Relaxed crystal structures

Co2FeRuS5 (C2/m), relaxed in r2SCAN+rVV10:
{"group": "C2/m", "cell": {"a": 6.228, "b": 3.649, "c": 26.199, "beta": 90.04}, "sites": [["Co", "4i", 0.0062, 0, 0.1553], ["Co", "4i", 0.0269, 0, 0.6718], ["Fe", "4i", 0.3615, 0, 0.73], ["Ru", "2a", 0, 0, 0], ["Ru", "2c", 0, 0, 0.5], ["S", "4i", 0.0275, 0, 0.76], ["S", "4i", 0.3261, 0, 0.8736], ["S", "4i", 0.3352, 0, 0.5422], ["S", "4i", 0.3349, 0, 0.9583], ["S", "4i", 0.367, 0, 0.6432]]}

Co2FeRuS5 (Cm), relaxed in r2SCAN+rVV10:
{"group": "Cm", "cell": {"a": 5.892, "b": 3.386, "c": 14.923, "beta": 90.56}, "sites": [["Co", "2a", 0, 0, 0], ["Co", "2a", 0.3322, 0, 0.2245], ["Fe", "2a", 0.0105, 0, 0.5602], ["Ru", "2a", 0.3565, 0, 0.7887], ["S", "2a", 0.0042, 0, 0.2848], ["S", "2a", 0.022, 0, 0.716], ["S", "2a", 0.3341, 0, 0.0749], ["S", "2a", 0.3345, 0, 0.4933], ["S", "2a", 0.6605, 0, 0.9175]]}

Co2FeRuS5 (I-4), relaxed in r2SCAN+rVV10:
{"group": "I-4", "cell": {"a": 15.332, "c": 9.607}, "sites": [["Co", "8g", 0.4921, 0.2498, 0.1172], ["Co", "8g", 0.4481, 0.0988, 0.8748], ["Ru", "8g", 0.3413, 0.3051, 0.8559], ["Ru", "8g", 0.2885, 0.1527, 0.14], ["Co", "8g", 0.2101, 0.1, 0.7328], ["Co", "2d", 0, 0.5, 0.75], ["Co", "2b", 0, 0, 0.5], ["Co", "4e", 0, 0, 0.2507], ["Fe", "8g", 0.3117, 0.9059, 0.0057], ["Fe", "8g", 0.1546, 0.9484, 0.0169], ["S", "8g", 0.3084, 0.152, 0.8828], ["S", "8g", 0.3504, 0.2928, 0.1079], ["S", "8g", 0.441, 0.1091, 0.1112], ["S", "8g", 0.4845, 0.2418, 0.8848], ["S", "8g", 0.1117, 0.0474, 0.869], ["S", "8g", 0.1132, 0.048, 0.3776], ["S", "8g", 0.2054, 0.8505, 0.8822], ["S", "8g", 0.2541, 0.0038, 0.1492], ["S", "8g", 0.3671, 0.795, 0.1223], ["S", "8g", 0.4132, 0.9556, 0.8591]]}

Co2FeRuS5 (I-4m2), relaxed in r2SCAN+rVV10:
{"group": "I-4m2", "cell": {"a": 6.84, "c": 48.732}, "sites": [["Co", "8g", 0.241, 0.241, 0], ["Co", "2b", 0, 0, 0.5], ["Co", "4e", 0, 0, 0.0516], ["Co", "2c", 0, 0.5, 0.25], ["Fe", "4e", 0, 0, 0.1046], ["Fe", "4e", 0, 0, 0.2984], ["Fe", "4f", 0, 0.5, 0.057], ["Fe", "4f", 0, 0.5, 0.654], ["Co", "8i", 0.2498, 0, 0.2265], ["Co", "8i", 0.2448, 0, 0.8212], ["Ru", "8i", 0.2782, 0, 0.4252], ["Ru", "8i", 0.2687, 0, 0.6277], ["S", "8i", 0.2612, 0, 0.9717], ["S", "8i", 0.2223, 0, 0.1807], ["S", "8i", 0.2337, 0, 0.3748], ["S", "8i", 0.2199, 0, 0.5798], ["S", "8i", 0.2217, 0, 0.7751], ["S", "8i", 0.2512, 0, 0.0777], ["S", "8i", 0.28, 0, 0.2725], ["S", "8i", 0.2549, 0, 0.4726], ["S", "8i", 0.2832, 0, 0.6766], ["S", "8i", 0.2527, 0, 0.8675]]}

Co2FeRuS5 (Pca21), relaxed in r2SCAN+rVV10:
{"group": "Pca2_1", "cell": {"a": 5.542, "b": 38.877, "c": 5.619}, "sites": [["Ru", "4a", 0.4995, 0.0362, 0.9955], ["Ru", "4a", 0.9948, 0.1076, 0.0045], ["S", "4a", 0.388, 0.0198, 0.382], ["S", "4a", 0.6114, 0.0526, 0.6083], ["S", "4a", 0.1126, 0.0926, 0.6127], ["S", "4a", 0.8952, 0.1235, 0.3888], ["S", "4a", 0.0363, 0.1695, 0.9222], ["Fe", "4a", 0.2493, 0.2037, 0.1736], ["Fe", "4a", 0.7504, 0.1961, 0.1727], ["S", "4a", 0.5205, 0.2306, 0.924], ["S", "4a", 0.0048, 0.2907, 0.9216], ["Co", "4a", 0.2488, 0.3215, 0.1738], ["Co", "4a", 0.7509, 0.3201, 0.174], ["S", "4a", 0.5037, 0.3508, 0.9263], ["S", "4a", 0.0013, 0.4102, 0.922], ["Co", "4a", 0.249, 0.4405, 0.1745], ["Co", "4a", 0.751, 0.4401, 0.1745], ["S", "4a", 0.5011, 0.4703, 0.9267]]}

Co2FeRuS5 (C2/m), relaxed in r2SCAN+rVV10:
{"group": "C2/m", "cell": {"a": 30.093, "b": 3.418, "c": 5.262, "beta": 90.84}, "sites": [["Co", "2a", 0, 0, 0], ["Ru", "4i", 0.1965, 0, 0.0525], ["Co", "4i", 0.405, 0, -0.0259], ["Co", "2c", 0, 0, 0.5], ["Fe", "4i", 0.1859, 0, 0.5342], ["S", "4i", 0.0629, 0, 0.2382], ["S", "4i", 0.2712, 0, 0.2322], ["S", "4i", 0.4678, 0, 0.2196], ["S", "4i", 0.6584, 0, 0.2626], ["S", "4i", 0.8723, 0, 0.1808]]}

Co2FeRuS5 (C2/m), relaxed in r2SCAN+rVV10:
{"group": "C2/m", "cell": {"a": 5.94, "b": 17.373, "c": 5.212, "beta": 88.88}, "sites": [["Co", "2a", 0, 0, 0], ["Ru", "4g", 0, 0.1985, 0], ["Co", "4g", 0, 0.4043, 0], ["Co", "2c", 0, 0, 0.5], ["Fe", "4h", 0, 0.1969, 0.5], ["S", "4i", 0.3279, 0, 0.22], ["S", "8j", 0.34, 0.1948, 0.2367], ["S", "8j", 0.3252, 0.4048, 0.2285]]}

Co2FeRuS5 (I-4), relaxed in r2SCAN+rVV10:
{"group": "I-4", "cell": {"a": 15.168, "c": 9.771}, "sites": [["Ru", "8g", 0.5147, 0.2552, 0.131], ["Co", "8g", 0.4533, 0.1006, 0.8743], ["Ru", "8g", 0.3456, 0.3126, 0.8661], ["Co", "8g", 0.3036, 0.1519, 0.1139], ["Fe", "8g", 0.2165, 0.1111, 0.7367], ["Co", "2d", 0, 0.5, 0.75], ["Co", "2b", 0, 0, 0.5], ["Co", "4e", 0, 0, 0.2351], ["Fe", "8g", 0.3044, 0.9032, -0.0011], ["Co", "8g", 0.1471, 0.951, 0.0021], ["S", "8g", 0.3171, 0.1566, 0.8866], ["S", "8g", 0.358, 0.2916, 0.1088], ["S", "8g", 0.4492, 0.109, 0.1088], ["S", "8g", 0.4935, 0.2449, 0.8866], ["S", "8g", 0.1126, 0.0553, 0.8631], ["S", "8g", 0.0987, 0.049, 0.3687], ["S", "8g", 0.1979, 0.8396, 0.8744], ["S", "8g", 0.2533, 0.0123, 0.1289], ["S", "8g", 0.3452, 0.8023, 0.1536], ["S", "8g", 0.4099, 0.958, 0.8582]]}

Co2FeRuS5 (R3m), no spin, relaxed in r2SCAN+rVV10:
{"group": "R3m", "cell": {"a": 6.645, "c": 82.73}, "sites": [["Co", "9b", 0.1703, 0.8297, 0.0088], ["Co", "9b", 0.835, 0.165, 0.991], ["Co", "3a", 0, 0, 0.0263], ["S", "9b", 0.8248, 0.1752, 0.0178], ["S", "9b", 0.1772, 0.8228, 0.9828], ["S", "3a", 0, 0, 0.0508], ["S", "3a", 0, 0, 0.9509], ["Ru", "9b", 0.5214, 0.4786, 0.4027], ["S", "9b", 0.8262, 0.1738, 0.4216], ["S", "9b", 0.1735, 0.8265, 0.3869], ["Fe", "3a", 0, 0, 0.4288], ["Fe", "3a", 0, 0, 0.3774], ["S", "3a", 0, 0, 0.4543], ["S", "3a", 0, 0, 0.3524], ["Co", "9b", 0.5002, 0.4998, 0.802], ["S", "9b", 0.8241, 0.1759, 0.8176], ["S", "9b", 0.1729, 0.8271, 0.7868], ["Fe", "3a", 0, 0, 0.8256], ["Fe", "3a", 0, 0, 0.7779], ["S", "3a", 0, 0, 0.8511], ["S", "3a", 0, 0, 0.7516], ["Co", "9b", 0.4995, 0.5005, 0.1991], ["S", "9b", 0.8274, 0.1726, 0.2142], ["S", "9b", 0.1759, 0.8241, 0.1835], ["Fe", "3a", 0, 0, 0.2232], ["Fe", "3a", 0, 0, 0.1755], ["S", "3a", 0, 0, 0.2496], ["S", "3a", 0, 0, 0.15], ["Ru", "9b", 0.4767, 0.5233, 0.5986], ["S", "9b", 0.8273, 0.1727, 0.6139], ["S", "9b", 0.1746, 0.8254, 0.5794], ["Fe", "3a", 0, 0, 0.6235], ["Fe", "3a", 0, 0, 0.5725], ["S", "3a", 0, 0, 0.6487], ["S", "3a", 0, 0, 0.5469], ["Ru", "3a", 0, 0, 0.7006], ["Ru", "3a", 0, 0, 0.2997], ["Co", "3a", 0, 0, 0.1045], ["Co", "3a", 0, 0, 0.5006], ["Co", "3a", 0, 0, 0.8965]]}

Co2FeRuS5 (P21), relaxed in r2SCAN+rVV10:
{"group": "P2_1", "cell": {"a": 3.609, "b": 5.672, "c": 25.566, "beta": 92.02}, "sites": [["Co", "2a", 0.0013, 0, 0.2623], ["Co", "2a", 0.1361, 0.5759, 0.8392], ["Co", "2a", 0.3123, 0.066, 0.7189], ["Co", "2a", 0.4086, 0.5831, 0.0616], ["Fe", "2a", 0.2839, 0.493, 0.9488], ["Fe", "2a", 0.4372, 0.0003, 0.8294], ["Ru", "2a", 0.2154, 0.084, 0.3665], ["Ru", "2a", 0.2608, 0.0757, 0.5443], ["S", "2a", 0.0838, 0.2141, 0.8873], ["S", "2a", 0.0576, 0.3609, 0.2234], ["S", "2a", 0.225, 0.8612, 0.9975], ["S", "2a", 0.1988, 0.7066, 0.326], ["S", "2a", 0.227, 0.4601, 0.4029], ["S", "2a", 0.2527, 0.6935, 0.5096], ["S", "2a", 0.2689, 0.4552, 0.5793], ["S", "2a", 0.2987, 0.7113, 0.683], ["S", "2a", 0.3646, 0.2132, 0.11], ["S", "2a", 0.4941, 0.3528, 0.7778]]}
